Relaxed crystal structures

LaAs2 (P21/c), relaxed in r2SCAN+rVV10:
{"group": "P2_1/c", "cell": {"a": 4.238, "b": 6.937, "c": 10.686, "beta": 106.6}, "sites": [["La", "4e", 0.0877, 0.1847, 0.3609], ["As", "4e", 0.2838, 0.6228, 0.4506], ["As", "4e", 0.4646, 0.15, 0.6703]]}

K3As7 (R3m), relaxed in r2SCAN+rVV10:
{"group": "R3m", "cell": {"a": 9.988, "c": 11.685}, "sites": [["K", "9b", 0.1653, -0.1653, 0.46], ["As", "3a", 0, 0, 0.2771], ["As", "9b", 0.1249, -0.1249, 0.1846], ["As", "9b", 0.0844, -0.0844, -0.0073]]}

K3As7 (P-3), relaxed in r2SCAN+rVV10:
{"group": "P-3", "cell": {"a": 9.349, "c": 8.879}, "sites": [["K", "6g", 0.3653, 0.0924, 0.289], ["As", "2d", "1/3", "2/3", 0.4456], ["As", "6g", 0.5756, 0.8867, 0.3237], ["As", "6g", 0.4967, 0.811, 0.071]]}

K3As7 (P63), relaxed in r2SCAN+rVV10:
{"group": "P6_3", "cell": {"a": 9.219, "c": 9.01}, "sites": [["K", "6c", 0.3651, 0.0928, 0.155], ["As", "2b", "1/3", "2/3", 0.3823], ["As", "6c", 0.5807, 0.8879, 0.2617], ["As", "6c", 0.5007, 0.8131, 0.0136]]}

CsK2As7 (P-1), relaxed in r2SCAN+rVV10:
{"group": "P-1", "cell": {"a": 9.312, "b": 9.846, "c": 9.06, "alpha": 88.44, "beta": 92.86, "gamma": 120.64}, "sites": [["Cs", "2i", 0.3352, 0.0858, 0.2701], ["K", "2i", 0.8895, 0.2686, 0.2928], ["K", "2i", 0.7144, 0.628, 0.2823], ["As", "2i", 0.3256, 0.6565, 0.4479], ["As", "2i", 0.5702, 0.8742, 0.3376], ["As", "2i", 0.0962, 0.667, 0.3217], ["As", "2i", 0.3049, 0.4321, 0.3245], ["As", "2i", 0.4878, 0.8114, 0.0881], ["As", "2i", 0.1751, 0.6806, 0.0761], ["As", "2i", 0.308, 0.5144, 0.0765]]}

K3As11 (R3), relaxed in r2SCAN+rVV10:
{"group": "R3", "cell": {"a": 10.965, "c": 12.639}, "sites": [["K", "9b", 0.1815, -0.1809, 0.273], ["As", "3a", 0, 0, 0.1424], ["As", "3a", 0, 0, -0.1983], ["As", "9b", 0.173, -0.1655, -0.0147], ["As", "9b", 0.2247, 0.0586, 0.054], ["As", "9b", -0.04, -0.2173, -0.1069]]}

K3As7 (R-3), relaxed in r2SCAN+rVV10:
{"group": "R-3", "cell": {"a": 9.373, "c": 26.13}, "sites": [["K", "18f", 0.0084, 0.4136, 0.2618], ["As", "6c", 0, 0, 0.3173], ["As", "18f", 0.2309, 0.2312, 0.2753], ["As", "18f", 0.1562, 0.1529, 0.1892]]}

K3As7 (P21/m), relaxed in r2SCAN+rVV10:
{"group": "P2_1/m", "cell": {"a": 10.569, "b": 7.58, "c": 7.79, "beta": 89.4}, "sites": [["K", "2e", 0.4295, 0.75, 0.2892], ["K", "2e", 0.1982, 0.75, 0.698], ["K", "2e", 0.9573, 0.75, 0.166], ["As", "2e", 0.3749, 0.25, 1.0344], ["As", "2e", 0.4721, 0.25, 0.3102], ["As", "4f", 0.2332, 0.497, 0.0641], ["As", "2e", 0.2906, 0.25, 0.4885], ["As", "4f", 0.1284, 0.4192, 0.321]]}
